Relaxed structures from a DFT study of Tc on Si's site in Si3N4 (P63/m)

They can include metastable forms and reference structures, such as a clean host or a free molecule. Learned potentials proposed many of the starting structures, and made any amorphous part.

A periodic cell (N96Si71Tc, charge +1, net moment 2 μB), relaxed in HSE06:
168
Lattice="0 -13.1593 0 11.3963 -6.5797 0 -3.7988 6.5797 11.6104" pbc="T T T"
Si 6.206 -7.739 0.638
N 8.619 -15.327 0.732
Si 5.385 -14.678 0.725
Si 10.027 -14.318 0.737
N 5.203 -12.956 0.726
N 1.372 -11.191 0.725
N 8.976 -11.184 0.741
Si -0.215 -10.501 0.728
Si 7.389 -10.491 0.729
N 0.001 -8.787 0.733
N 4.818 -8.76 0.705
N 7.594 -8.766 0.742
Si 1.59 -8.105 0.722
Si 9.193 -8.093 0.718
N 1.409 -6.382 0.723
N 8.985 -6.374 0.724
N 5.164 -4.56 0.695
Si 3.568 -3.889 0.712
N 1.033 -2.179 0.716
N 3.793 -2.181 0.727
Si 2.42 -1.142 0.72
N 6.148 -6.701 2.021
Si 5.996 -4.969 2.143
N 10.374 -17.598 2.186
Si 7.816 -15.802 2.184
N 6.222 -15.127 2.18
N 2.392 -13.358 2.174
N 10.012 -13.373 2.182
Si 5.17 -12.014 2.175
Si 9.827 -11.657 2.175
Si 2.209 -11.637 2.173
N 3.803 -10.962 2.176
N 6.583 -11.003 2.18
Si 4.009 -9.253 2.154
N 2.433 -8.547 2.175
N 10.066 -8.523 2.162
Si 1.388 -5.438 2.176
Si 8.95 -5.42 2.164
N 0.012 -4.392 2.177
N 2.783 -4.408 2.172
N 7.598 -4.357 2.183
Si 0.244 -2.685 2.166
N 8.622 -15.312 3.634
Si 5.387 -14.677 3.63
Si 10.035 -14.312 3.637
N 5.204 -12.954 3.63
N 1.377 -11.186 3.623
N 8.993 -11.246 3.634
Si 7.408 -10.604 3.632
Si -0.211 -10.496 3.626
N 7.731 -8.883 3.628
N 0.006 -8.785 3.631
N 4.82 -8.751 3.629
Si 1.596 -8.107 3.629
Si 9.291 -8.103 3.626
Tc 6.384 -7.644 3.629
N 1.417 -6.384 3.629
N 8.856 -6.41 3.627
N 5.172 -4.608 3.63
Si 3.576 -3.904 3.628
N 1.033 -2.181 3.624
N 3.8 -2.193 3.627
Si 2.426 -1.148 3.621
Si 5.17 -12.014 5.085
Si 2.208 -11.636 5.073
N 3.803 -10.962 5.08
N 6.584 -11.003 5.084
Si 4.009 -9.253 5.104
N 2.434 -8.546 5.084
N -1.384 -6.793 5.092
Si 1.388 -5.438 5.083
Si 8.95 -5.42 5.091
Si -1.569 -5.078 5.094
Si 5.997 -4.968 5.116
N 0.011 -4.392 5.08
N 2.783 -4.408 5.084
N 7.599 -4.357 5.079
Si 0.243 -2.686 5.081
Si 7.817 -2.642 5.083
N 6.222 -1.968 5.081
N -1.331 -1.944 5.09
N 2.391 -0.198 5.068
N -1.023 2.141 5.067
N 6.148 -6.701 5.237
N 8.619 -15.325 6.536
N 5.202 -12.955 6.533
N 1.372 -11.189 6.519
N 8.976 -11.186 6.528
Si -0.216 -10.499 6.524
Si 7.39 -10.492 6.535
N 0.001 -8.786 6.528
N 7.594 -8.767 6.516
Si 1.59 -8.105 6.537
Si 9.192 -8.093 6.535
Si -1.368 -7.737 6.541
N 1.41 -6.382 6.536
N 8.984 -6.374 6.531
Si 3.568 -3.889 6.544
N 1.032 -2.181 6.53
N 3.793 -2.181 6.527
Si 5.386 -1.519 6.535
Si 2.419 -1.143 6.518
N 4.819 -8.76 6.554
Si 6.206 -7.739 6.619
N 5.165 -4.559 6.564
Si 5.175 -12.006 7.983
N 3.796 -10.968 7.985
N 6.578 -10.984 7.982
Si 4.003 -9.257 8.004
N 2.424 -8.551 7.989
N -1.404 -6.782 7.985
N 6.179 -6.773 8.035
Si 1.375 -5.43 7.986
Si -1.591 -5.061 7.985
Si 6.001 -5.045 8.007
N -0.003 -4.388 7.978
N 2.772 -4.403 7.991
N 7.593 -4.382 7.984
Si 0.212 -2.677 7.974
Si 7.808 -2.667 7.984
N -1.374 -1.968 7.978
N 6.224 -1.965 7.983
N 2.384 -0.197 7.961
Si -2.428 1.155 7.987
Si 2.203 1.525 7.972
N -1.025 2.168 7.974
Si 7.382 -10.488 9.437
N -0.004 -8.771 9.434
N 4.817 -8.756 9.449
N 7.592 -8.773 9.435
Si 1.587 -8.099 9.438
Si -1.381 -7.73 9.435
N 1.408 -6.376 9.437
N -2.43 -4.608 9.432
Si 3.58 -3.903 9.441
N 1.017 -2.176 9.421
N 3.794 -2.189 9.433
Si -2.212 -1.52 9.432
Si 5.387 -1.517 9.432
Si 2.414 -1.151 9.397
N -2.396 0.202 9.433
N 5.203 0.205 9.432
N 1.366 1.98 9.417
Si -0.22 2.676 9.425
N -2.781 4.408 9.432
Si 6.214 -7.732 9.47
N 5.166 -4.601 9.454
N 2.379 -0.193 10.833
Si 5.17 -12.004 10.879
N 3.794 -10.963 10.89
N 6.575 -10.992 10.887
Si 4.006 -9.249 10.896
N 2.425 -8.545 10.889
N -1.412 -6.779 10.882
N 6.193 -6.78 10.909
Si 1.377 -5.428 10.886
Si -1.594 -5.058 10.881
Si 6.007 -5.057 10.897
N -0.003 -4.389 10.881
N 2.777 -4.402 10.894
N 7.596 -4.386 10.888
Si 0.205 -2.678 10.866
Si 7.812 -2.673 10.881
N -1.376 -1.973 10.88
N 6.225 -1.966 10.884
Si -2.424 1.15 10.884
Si 2.201 1.535 10.863
N -1.027 2.175 10.876

A periodic cell (N96Si71Tc, net moment 1 μB), relaxed in HSE06:
168
Lattice="0 -13.1593 0 11.3963 -6.5797 0 -3.7988 6.5797 11.6104" pbc="T T T"
Si 6.199 -7.739 0.636
N 8.618 -15.326 0.732
Si 5.386 -14.675 0.727
Si 10.027 -14.32 0.738
N 5.2 -12.954 0.725
N 1.369 -11.194 0.723
N 8.978 -11.184 0.741
Si -0.217 -10.504 0.729
Si 7.388 -10.487 0.731
N -0.002 -8.79 0.731
N 4.816 -8.77 0.703
N 7.597 -8.767 0.722
Si 1.591 -8.111 0.724
Si 9.192 -8.093 0.72
N 1.411 -6.384 0.722
N 8.994 -6.372 0.722
N 5.169 -4.544 0.692
Si 3.574 -3.887 0.713
N 1.039 -2.185 0.712
N 3.793 -2.177 0.726
Si 2.42 -1.141 0.72
N 6.164 -6.688 1.967
Si 6.004 -4.996 2.142
N 10.372 -17.6 2.186
Si 7.814 -15.802 2.185
N 6.225 -15.116 2.18
N 2.388 -13.357 2.172
N 10.017 -13.374 2.182
Si 5.17 -12.004 2.175
Si 9.825 -11.657 2.179
Si 2.214 -11.631 2.172
N 3.802 -10.96 2.169
N 6.589 -11.007 2.177
Si 4.027 -9.237 2.186
N 2.426 -8.556 2.17
N 10.083 -8.51 2.156
Si 1.391 -5.439 2.176
Si 8.942 -5.422 2.167
N 0.013 -4.393 2.175
N 2.785 -4.407 2.171
N 7.6 -4.35 2.183
Si 0.246 -2.684 2.164
N 8.622 -15.306 3.633
Si 5.388 -14.67 3.63
Si 10.038 -14.312 3.637
N 5.199 -12.95 3.629
N 8.989 -11.257 3.634
N 1.376 -11.187 3.622
Si 7.407 -10.566 3.631
Si -0.211 -10.497 3.626
N 7.769 -8.885 3.627
N 0.007 -8.786 3.631
N 4.807 -8.741 3.629
Si 1.604 -8.112 3.629
Si 9.287 -8.114 3.626
Tc 6.444 -7.568 3.629
N 1.419 -6.384 3.629
N 8.849 -6.41 3.627
N 5.175 -4.612 3.629
Si 3.587 -3.908 3.628
N 1.04 -2.187 3.623
N 3.803 -2.193 3.626
Si 2.428 -1.148 3.619
Si 5.17 -12.004 5.083
Si 2.214 -11.631 5.072
N 3.802 -10.96 5.086
N 6.589 -11.007 5.085
Si 4.027 -9.237 5.072
N 2.426 -8.556 5.089
N -1.38 -6.794 5.094
Si 1.391 -5.439 5.082
Si 8.942 -5.422 5.088
Si -1.572 -5.078 5.089
Si 6.004 -4.995 5.117
N 0.012 -4.394 5.079
N 2.786 -4.408 5.085
N 7.6 -4.349 5.079
Si 0.245 -2.685 5.082
Si 7.815 -2.642 5.081
N 6.225 -1.957 5.08
N -1.314 -1.931 5.095
N 2.387 -0.198 5.066
N -1.025 2.14 5.066
N 6.163 -6.687 5.29
N 8.618 -15.323 6.536
N 5.2 -12.954 6.532
N 1.369 -11.192 6.52
N 8.976 -11.187 6.527
Si -0.218 -10.502 6.523
Si 7.388 -10.488 6.532
N -0.001 -8.788 6.533
N 7.596 -8.768 6.533
Si 1.591 -8.111 6.534
Si 9.191 -8.093 6.532
Si -1.368 -7.738 6.541
N 1.41 -6.384 6.535
N 8.994 -6.372 6.533
Si 3.575 -3.888 6.543
N 1.038 -2.188 6.532
N 3.793 -2.178 6.524
Si 5.386 -1.516 6.533
Si 2.419 -1.143 6.514
N 4.817 -8.771 6.556
Si 6.198 -7.739 6.621
N 5.17 -4.543 6.567
Si 5.174 -12.007 7.982
N 3.793 -10.972 7.991
N 6.578 -10.988 7.982
Si 4.003 -9.261 7.997
N 2.422 -8.554 7.991
N -1.404 -6.783 7.985
N 6.174 -6.776 8.048
Si 1.377 -5.431 7.984
Si -1.592 -5.06 7.982
Si 5.999 -5.05 8.003
N -0.002 -4.391 7.976
N 2.774 -4.405 7.989
N 7.593 -4.385 7.986
Si 0.212 -2.679 7.975
Si 7.807 -2.67 7.981
N -1.372 -1.968 7.979
N 6.226 -1.961 7.982
N 2.379 -0.199 7.957
Si -2.428 1.153 7.986
Si 2.201 1.523 7.972
N -1.026 2.17 7.976
Si 7.38 -10.488 9.435
N -0.005 -8.771 9.436
N 4.815 -8.762 9.45
N 7.591 -8.774 9.441
Si 1.588 -8.1 9.438
Si -1.381 -7.731 9.434
N 1.408 -6.377 9.436
N -2.431 -4.609 9.43
Si 3.582 -3.905 9.44
N 1.016 -2.182 9.422
N 3.794 -2.19 9.424
Si -2.212 -1.522 9.431
Si 5.387 -1.518 9.431
Si 2.41 -1.154 9.393
N -2.393 0.201 9.433
N 5.203 0.204 9.432
N 1.365 1.98 9.416
Si -0.219 2.676 9.425
N -2.781 4.406 9.43
Si 6.21 -7.735 9.474
N 5.168 -4.6 9.455
N 2.374 -0.197 10.819
Si 5.169 -12.007 10.88
N 3.792 -10.967 10.89
N 6.574 -10.993 10.886
Si 4.005 -9.253 10.897
N 2.426 -8.542 10.889
N -1.416 -6.78 10.88
N 6.192 -6.781 10.912
Si 1.377 -5.427 10.886
Si -1.595 -5.059 10.88
Si 6.006 -5.058 10.898
N -0.005 -4.393 10.874
N 2.779 -4.407 10.892
N 7.597 -4.388 10.887
Si 0.205 -2.681 10.873
Si 7.812 -2.675 10.88
N -1.378 -1.977 10.878
N 6.228 -1.965 10.882
Si -2.422 1.148 10.885
Si 2.197 1.529 10.867
N -1.027 2.176 10.877

A periodic cell (N96Si71Tc, charge -1), relaxed in HSE06:
168
Lattice="0 -13.1593 0 11.3963 -6.5797 0 -3.7988 6.5797 11.6104" pbc="T T T"
N 8.622 -15.343 0.722
Si 5.382 -14.684 0.737
Si 10.016 -14.315 0.727
N 5.194 -12.952 0.743
N 1.374 -11.161 0.71
N 8.962 -11.191 0.731
Si -0.223 -10.495 0.722
Si 7.389 -10.468 0.735
N -0.015 -8.79 0.727
N 7.612 -8.759 0.729
N 4.822 -8.741 0.723
Si 1.572 -8.117 0.715
Si 9.207 -8.095 0.731
Si 6.228 -7.717 0.728
N 1.318 -6.42 0.689
N 9.011 -6.375 0.722
N 5.205 -4.588 0.698
Si 3.6 -3.95 0.66
N 1.017 -2.182 0.723
N 3.79 -2.208 0.724
Si 2.414 -1.159 0.727
N 2.721 -4.539 1.94
Si 1.337 -5.452 2.146
N 10.376 -17.579 2.172
Si 7.813 -15.84 2.175
N 6.253 -15.093 2.175
N 9.964 -13.371 2.18
N 2.309 -13.325 2.152
Si 5.188 -11.975 2.178
Si 2.2 -11.603 2.164
Si 9.777 -11.649 2.187
N 3.798 -10.949 2.174
N 6.572 -10.941 2.177
Si 4.01 -9.231 2.177
N 2.419 -8.543 2.172
N 10.056 -8.536 2.187
N 6.195 -6.771 2.171
Si 8.959 -5.424 2.173
Si 5.966 -5.033 2.205
N -0.041 -4.403 2.186
N 7.591 -4.386 2.164
Si 0.23 -2.711 2.172
N 8.621 -15.347 3.629
Si 5.46 -14.606 3.631
Si 10.01 -14.317 3.63
N 5.296 -12.881 3.634
N 1.376 -11.16 3.623
N 8.935 -11.2 3.634
Si -0.221 -10.485 3.621
Si 7.372 -10.463 3.637
N -0.007 -8.774 3.626
N 7.603 -8.754 3.632
N 4.817 -8.734 3.629
Si 1.583 -8.091 3.629
Si 9.197 -8.092 3.627
Si 6.219 -7.703 3.629
N 1.37 -6.38 3.63
N 8.999 -6.373 3.623
N 5.161 -4.59 3.629
Tc 3.27 -3.694 3.629
N 1.128 -2.285 3.629
N 3.834 -1.903 3.627
Si 2.391 -1.055 3.627
Si 5.189 -11.976 5.089
Si 2.202 -11.603 5.083
N 3.799 -10.949 5.08
N 6.572 -10.941 5.099
Si 4.011 -9.231 5.081
N 2.42 -8.542 5.085
N -1.432 -6.791 5.081
N 6.194 -6.771 5.088
Si 1.336 -5.453 5.115
Si 8.959 -5.424 5.074
Si -1.621 -5.069 5.081
Si 5.966 -5.033 5.054
N -0.042 -4.403 5.08
N 7.592 -4.385 5.091
Si 0.23 -2.711 5.086
Si 7.813 -2.681 5.084
N -1.341 -1.957 5.067
N 6.253 -1.934 5.087
N 2.31 -0.166 5.101
N -1.02 2.159 5.067
N 2.72 -4.54 5.318
N 8.623 -15.342 6.536
N 5.199 -12.952 6.526
N 1.378 -11.16 6.535
N 8.958 -11.192 6.538
Si -0.22 -10.496 6.515
Si 7.386 -10.467 6.544
N -0.014 -8.789 6.524
N 7.611 -8.759 6.537
N 4.822 -8.741 6.535
Si 1.573 -8.116 6.543
Si 9.205 -8.095 6.522
Si -1.38 -7.736 6.534
Si 6.226 -7.716 6.53
N 9.009 -6.377 6.522
N 1.016 -2.182 6.535
N 3.791 -2.209 6.53
Si 5.383 -1.526 6.525
Si 2.414 -1.16 6.526
N 1.315 -6.419 6.573
N 5.205 -4.587 6.561
Si 3.599 -3.951 6.598
Si 5.178 -12.009 7.98
N 3.805 -10.965 7.973
N 6.576 -10.983 7.987
Si 4.013 -9.249 7.982
N 2.427 -8.553 7.99
N -1.421 -6.787 7.985
N 6.197 -6.781 7.991
Si 1.377 -5.44 7.996
Si -1.59 -5.064 7.981
Si 6.022 -5.056 7.994
N 0 -4.39 7.99
N 7.612 -4.387 7.998
Si 0.215 -2.679 7.985
Si 7.812 -2.674 7.983
N -1.368 -1.973 7.978
N 6.227 -1.966 7.981
N 2.392 -0.206 7.977
Si -2.417 1.146 7.975
Si 2.215 1.521 7.974
N -1.012 2.156 7.959
N 2.787 -4.434 8.052
Si 7.387 -10.49 9.436
N 0 -8.779 9.423
N 4.817 -8.751 9.434
N 7.596 -8.778 9.438
Si 1.59 -8.103 9.441
Si -1.378 -7.736 9.435
Si 6.219 -7.732 9.437
N -2.425 -4.611 9.431
N 1.02 -2.17 9.434
N 3.802 -2.199 9.441
Si -2.209 -1.525 9.427
Si 5.392 -1.526 9.433
Si 2.425 -1.154 9.431
N -2.399 0.193 9.419
N 5.208 0.198 9.428
N 1.388 1.973 9.42
Si -0.202 2.661 9.398
N -2.779 4.406 9.434
N 1.396 -6.383 9.455
N 5.185 -4.605 9.451
Si 3.594 -3.917 9.469
N -1.009 2.145 10.816
Si 5.179 -12.012 10.879
N 3.812 -10.966 10.865
N 6.582 -11 10.88
Si 4.011 -9.252 10.886
N 2.427 -8.545 10.893
N -1.412 -6.785 10.886
N 6.178 -6.787 10.888
Si 1.378 -5.429 10.899
Si -1.589 -5.058 10.881
Si 6.013 -5.062 10.898
N 0.002 -4.385 10.888
N 2.778 -4.405 10.912
N 7.602 -4.391 10.89
Si 0.215 -2.669 10.886
Si 7.814 -2.681 10.884
N -1.374 -1.977 10.878
N 6.232 -1.97 10.885
N 2.402 -0.203 10.877
Si -2.419 1.139 10.876
Si 2.223 1.523 10.877

A periodic cell (N96Si71Tc, charge +1, net moment 2 μB), relaxed in DD-r2SCAN (24.8% exact exchange):
168
Lattice="0 -13.1054 0 11.3496 -6.5527 0 -3.7832 6.5527 11.5686" pbc="T T T"
Si 6.178 -7.709 0.636
N 8.581 -15.265 0.73
Si 5.362 -14.616 0.723
Si 9.984 -14.262 0.734
N 5.18 -12.9 0.724
N 1.368 -11.147 0.723
N 8.94 -11.139 0.739
Si -0.212 -10.459 0.726
Si 7.361 -10.448 0.727
N 0 -8.751 0.73
N 4.796 -8.726 0.703
N 7.562 -8.73 0.74
Si 1.581 -8.07 0.719
Si 9.154 -8.057 0.716
N 1.403 -6.354 0.721
N 8.947 -6.345 0.722
N 5.145 -4.542 0.693
Si 3.556 -3.874 0.71
N 1.026 -2.172 0.714
N 3.777 -2.173 0.724
Si 2.408 -1.14 0.718
N 6.124 -6.674 2.012
Si 3.988 -9.216 2.146
Si 5.972 -4.95 2.135
N 10.333 -17.525 2.178
Si 7.781 -15.737 2.176
N 6.194 -15.064 2.173
N 2.381 -13.307 2.166
N 9.971 -13.32 2.175
Si 5.149 -11.963 2.167
Si 2.199 -11.593 2.166
Si 9.788 -11.612 2.168
N 6.558 -10.957 2.172
N 3.786 -10.919 2.168
N 2.42 -8.512 2.167
N 10.023 -8.488 2.155
Si 1.384 -5.414 2.168
Si 8.915 -5.396 2.157
N 0.011 -4.374 2.169
N 2.774 -4.389 2.165
N 7.567 -4.339 2.175
Si 0.24 -2.674 2.158
N 8.584 -15.251 3.621
Si 5.363 -14.615 3.618
Si 9.992 -14.255 3.624
N 5.181 -12.899 3.617
N 8.958 -11.202 3.621
N 1.372 -11.142 3.61
Si 7.38 -10.562 3.619
Si -0.208 -10.454 3.614
N 7.702 -8.849 3.616
N 0.005 -8.749 3.618
N 4.793 -8.721 3.617
Si 1.588 -8.072 3.617
Si 9.253 -8.067 3.614
Tc 6.353 -7.617 3.616
N 1.411 -6.355 3.616
N 8.821 -6.381 3.615
N 5.153 -4.591 3.617
Si 3.564 -3.889 3.616
N 1.027 -2.175 3.611
N 3.784 -2.185 3.614
Si 2.414 -1.146 3.608
N 2.38 -0.201 5.05
N -1.018 2.134 5.049
Si 5.15 -11.963 5.067
Si 2.199 -11.592 5.055
N 6.558 -10.957 5.066
N 3.786 -10.919 5.062
Si 3.988 -9.216 5.087
N 2.42 -8.512 5.067
N -1.379 -6.768 5.074
Si 1.384 -5.414 5.065
Si 8.915 -5.396 5.073
Si -1.562 -5.06 5.076
Si 5.972 -4.95 5.099
N 0.011 -4.375 5.062
N 2.774 -4.389 5.066
N 7.567 -4.339 5.061
Si 0.239 -2.675 5.064
Si 7.781 -2.631 5.065
N 6.194 -1.958 5.063
N -1.327 -1.935 5.072
N 6.124 -6.674 5.22
N 8.581 -15.263 6.513
N 5.18 -12.9 6.51
N 1.367 -11.145 6.496
N 8.941 -11.142 6.505
Si -0.213 -10.457 6.501
Si 7.362 -10.45 6.512
N 0 -8.75 6.505
N 4.796 -8.726 6.531
N 7.562 -8.731 6.492
Si 1.582 -8.07 6.514
Si 9.153 -8.057 6.512
Si -1.365 -7.708 6.518
N 1.403 -6.354 6.512
N 8.947 -6.345 6.508
N 5.145 -4.542 6.541
Si 3.556 -3.874 6.521
N 1.025 -2.174 6.507
N 3.777 -2.173 6.504
Si 5.362 -1.51 6.512
Si 2.407 -1.141 6.495
Si 6.178 -7.71 6.596
N -0.003 -4.37 7.95
Si 0.207 -2.665 7.946
N -1.371 -1.959 7.95
N 2.374 -0.199 7.933
Si 2.194 1.516 7.943
N -1.019 2.161 7.946
Si 5.155 -11.955 7.954
N 3.78 -10.923 7.957
N 6.552 -10.938 7.953
Si 3.983 -9.219 7.976
N 2.411 -8.516 7.961
N -1.399 -6.757 7.956
N 6.153 -6.747 8.006
Si 1.371 -5.406 7.958
Si -1.584 -5.043 7.957
Si 5.977 -5.027 7.979
N 2.762 -4.384 7.962
N 7.562 -4.365 7.956
Si 7.772 -2.656 7.955
N 6.195 -1.956 7.955
Si -2.417 1.152 7.959
Si 7.354 -10.446 9.403
N -0.005 -8.735 9.4
N 4.794 -8.721 9.416
N 7.561 -8.737 9.401
Si 1.579 -8.064 9.405
Si -1.378 -7.7 9.401
Si 6.186 -7.703 9.437
N 1.401 -6.347 9.403
N -2.418 -4.59 9.398
N 5.146 -4.584 9.42
Si 3.568 -3.888 9.407
N 1.01 -2.168 9.388
N 3.777 -2.18 9.399
Si -2.205 -1.511 9.398
Si 5.363 -1.509 9.398
Si 2.401 -1.148 9.364
N -2.387 0.204 9.399
N 5.18 0.207 9.399
N 1.362 1.97 9.383
Si -0.217 2.665 9.391
N -2.772 4.389 9.398
Si 5.15 -11.953 10.84
N 6.549 -10.946 10.848
N -1.407 -6.754 10.843
Si 1.372 -5.403 10.847
Si -1.587 -5.041 10.843
N -0.004 -4.371 10.842
N 7.564 -4.369 10.849
Si 0.2 -2.667 10.827
Si 7.776 -2.662 10.842
N -1.373 -1.964 10.841
N 6.197 -1.957 10.846
N 2.368 -0.194 10.795
Si -2.413 1.147 10.845
Si 2.192 1.526 10.824
N -1.022 2.168 10.837
N 3.778 -10.919 10.851
Si 3.987 -9.211 10.857
N 2.412 -8.509 10.85
N 6.167 -6.755 10.87
Si 5.982 -5.039 10.858
N 2.767 -4.383 10.855

A periodic cell (N96Si71Tc, net moment 1 μB), relaxed in DD-r2SCAN (24.8% exact exchange):
168
Lattice="0 -13.1054 0 11.3496 -6.5527 0 -3.7832 6.5527 11.5686" pbc="T T T"
Si 6.17 -7.708 0.634
N 8.579 -15.264 0.73
Si 5.363 -14.611 0.725
Si 9.983 -14.263 0.737
N 5.178 -12.897 0.724
N 1.365 -11.149 0.721
N 8.942 -11.138 0.74
Si -0.214 -10.46 0.727
Si 7.36 -10.444 0.73
N -0.003 -8.753 0.729
N 4.794 -8.735 0.701
N 7.565 -8.73 0.721
Si 1.582 -8.075 0.722
Si 9.154 -8.056 0.718
N 1.404 -6.355 0.721
N 8.956 -6.343 0.72
N 5.149 -4.524 0.689
Si 3.561 -3.87 0.711
N 1.032 -2.177 0.71
N 3.777 -2.167 0.725
Si 2.408 -1.138 0.718
N 6.137 -6.66 1.957
N 10.04 -8.474 2.149
Si 5.978 -4.976 2.133
N 10.331 -17.525 2.179
Si 7.779 -15.736 2.178
N 6.197 -15.052 2.173
N 2.377 -13.305 2.165
N 9.975 -13.321 2.175
Si 5.15 -11.952 2.168
Si 2.205 -11.586 2.165
Si 9.785 -11.611 2.172
N 6.563 -10.959 2.171
N 3.785 -10.914 2.161
Si 4.007 -9.198 2.179
N 2.412 -8.52 2.163
Si 1.387 -5.414 2.169
Si 8.906 -5.397 2.16
N 0.013 -4.375 2.168
N 2.776 -4.387 2.164
N 7.568 -4.332 2.176
Si 0.243 -2.673 2.157
N 8.584 -15.244 3.621
Si 5.364 -14.607 3.618
Si 9.994 -14.255 3.625
N 5.177 -12.894 3.617
N 8.954 -11.213 3.622
N 1.371 -11.142 3.61
Si -0.208 -10.454 3.614
Si 7.38 -10.523 3.619
N 7.742 -8.851 3.615
N 0.006 -8.749 3.619
N 4.781 -8.707 3.617
Si 1.596 -8.075 3.617
Si 9.25 -8.078 3.614
Tc 6.417 -7.538 3.617
N 1.413 -6.355 3.617
N 8.814 -6.381 3.615
N 5.156 -4.594 3.617
Si 3.575 -3.892 3.616
N 1.034 -2.18 3.611
N 3.787 -2.183 3.614
Si 2.416 -1.145 3.607
N 2.377 -0.199 5.048
N -1.019 2.134 5.049
Si 5.15 -11.952 5.065
Si 2.205 -11.585 5.055
N 6.563 -10.959 5.067
N 3.785 -10.915 5.068
Si 4.007 -9.198 5.056
N 2.413 -8.519 5.072
N -1.374 -6.768 5.076
Si 1.387 -5.414 5.065
Si 8.907 -5.397 5.071
Si -1.565 -5.059 5.072
Si 5.979 -4.975 5.102
N 0.012 -4.375 5.062
N 2.776 -4.388 5.067
N 7.568 -4.331 5.062
Si 0.242 -2.674 5.065
Si 7.78 -2.63 5.064
N -1.31 -1.921 5.078
N 6.197 -1.947 5.063
N 6.136 -6.659 5.276
N 8.58 -15.261 6.513
N 5.179 -12.897 6.51
N 1.364 -11.146 6.497
N 8.941 -11.142 6.505
Si -0.215 -10.458 6.5
Si 7.36 -10.445 6.509
N -0.002 -8.751 6.511
N 4.794 -8.735 6.534
N 7.564 -8.731 6.509
Si 1.583 -8.074 6.512
Si 9.152 -8.056 6.509
Si -1.365 -7.708 6.518
N 1.404 -6.355 6.513
N 8.956 -6.343 6.51
N 5.151 -4.523 6.546
Si 3.562 -3.871 6.52
N 1.032 -2.18 6.51
N 3.777 -2.168 6.502
Si 5.363 -1.506 6.51
Si 2.406 -1.139 6.491
Si 6.17 -7.708 6.599
N -0.003 -4.372 7.948
Si 0.207 -2.667 7.947
N 2.369 -0.2 7.929
Si 2.193 1.515 7.943
N -1.02 2.163 7.948
Si 5.154 -11.955 7.954
N 3.777 -10.927 7.963
N 6.552 -10.94 7.953
Si 3.983 -9.222 7.969
N 2.409 -8.517 7.963
N -1.399 -6.757 7.957
N 6.147 -6.75 8.021
Si 1.372 -5.406 7.956
Si -1.585 -5.042 7.955
Si 5.974 -5.031 7.976
N 2.764 -4.384 7.962
N 7.561 -4.366 7.958
Si 7.771 -2.658 7.953
N -1.37 -1.959 7.951
N 6.197 -1.951 7.954
Si -2.417 1.151 7.958
Si 7.352 -10.445 9.402
N -0.005 -8.734 9.403
N 4.792 -8.726 9.417
N 7.559 -8.737 9.407
Si 1.58 -8.063 9.405
Si -1.378 -7.7 9.401
Si 6.182 -7.704 9.441
N 1.401 -6.347 9.403
N -2.42 -4.591 9.397
N 5.148 -4.581 9.422
Si 3.569 -3.888 9.407
N 1.009 -2.174 9.388
N 3.777 -2.18 9.391
Si -2.205 -1.513 9.398
Si 5.363 -1.509 9.398
Si 2.398 -1.15 9.36
N -2.384 0.204 9.4
N 5.181 0.206 9.399
N 1.361 1.971 9.383
Si -0.216 2.665 9.392
N -2.772 4.388 9.397
Si 5.149 -11.954 10.842
N 6.548 -10.945 10.847
N -1.411 -6.754 10.842
Si 1.372 -5.402 10.848
Si -1.589 -5.04 10.842
N -0.006 -4.374 10.835
N 7.565 -4.369 10.848
Si 0.2 -2.669 10.835
Si 7.777 -2.663 10.841
N -1.375 -1.967 10.84
N 6.2 -1.955 10.844
N 2.363 -0.197 10.781
Si -2.411 1.147 10.846
Si 2.189 1.521 10.827
N -1.021 2.17 10.838
N 3.776 -10.921 10.851
Si 3.985 -9.214 10.858
N 2.413 -8.505 10.851
N 6.165 -6.755 10.874
Si 5.982 -5.039 10.86
N 2.769 -4.386 10.854
